Cubic Mn6FeGaO2 from first principles

This crystal was modelled from Mn6FeGaN2 (Fm-3m; itself a constructed crystal) by replacing N by O.

The geometry is from PBEsol (Quantum ESPRESSO, 50 Ry cutoff) under symmetry constraints. Single-point runs followed with the hybrid HSE06 (VASP) and rMS-RPBEl (VASP). Values from r2SCAN (VASP) follow a separate relaxation.

Computing times, on virtual CPUs of a shared Intel Xeon server
Method | k-points | One run
PBEsol (Quantum ESPRESSO) | 7×7×7 | 2.5 min on 8 CPUs
r2SCAN (VASP) | 7×7×7 | not given
rMS-RPBEl (VASP) | 7×7×7 | not given
HSE06 (VASP) | 6×6×6 | not given
PBEsol+DMFT (w2dynamics) | 14×14×14 | not given
One run is the wall time to compute the 10-atom cell from scratch, at fixed geometry with those k-points, plus any analysis of its bands, orbitals and charges, which differs between methods. HSE06 (VASP) takes its exact exchange from every second k-point along each axis. DMFT's k-points and times are for primitive cells, which can have fewer atoms, and one run covers its bands and all the iterations of its loop.

The formation energy's elemental references include antiferromagnetic fcc Mn. HSE06 tends to make a metal's bands too wide and its moments too large, so a GGA is often nearer to measurement. rMS-RPBEl is a regularised meta-GGA “made simple”, meant for molecules on metals. The density of states is a broadened average over interpolated bands, and can be 20% or more from the value at the Fermi level itself. The spins were started parallel, and another order may lie lower. A review of the runs doubts the spin moment per atom, volume per atom, density of states and formation energy from PBEsol (Quantum ESPRESSO), as the run may have ended in a false, metastable or unconverged electronic or spin state.

The crystal is cubic, Fm-3m (No. 225), with a = 7.679 Å. Its sites are O 8c (1/4, 1/4, 1/4); Mn 24d (0, 1/4, 1/4); Fe 4a (0, 0, 0); Ga 4b (0, 0, 1/2).

Property | Method and value
Formation energy (eV/atom) | PBEsol gives −0.301
Spin moment per atom (μB) | PBEsol gives 1.90, HSE06 gives 2.33, r2SCAN gives 2.39, rMS-RPBEl gives 2.11
Volume per atom (Å³) | PBEsol gives 11.32
Density of states at E_F (states/eV per atom) | PBEsol gives 0.87, HSE06 gives 0.18, r2SCAN gives 0.45, rMS-RPBEl gives 0.41

It has no band gap in PBEsol, and the states at the Fermi level are mainly Mn d. It has none in HSE06 either. Dynamical mean-field theory (PBEsol+DMFT in w2dynamics; U = 7.2 eV and J = 0.82 eV on Fe d; U = 6.8 eV and J = 0.76 eV on Mn d; a static U of 8 eV on O p) describes the paramagnet at 600 K. Such results depend on U and J, and some true Mott insulators stay metals. The paramagnet is a bad metal, in which d electrons of Mn scatter too strongly to form quasiparticles, so it has no mass enhancement. It has unscreened d moments of up to 2.7 μB.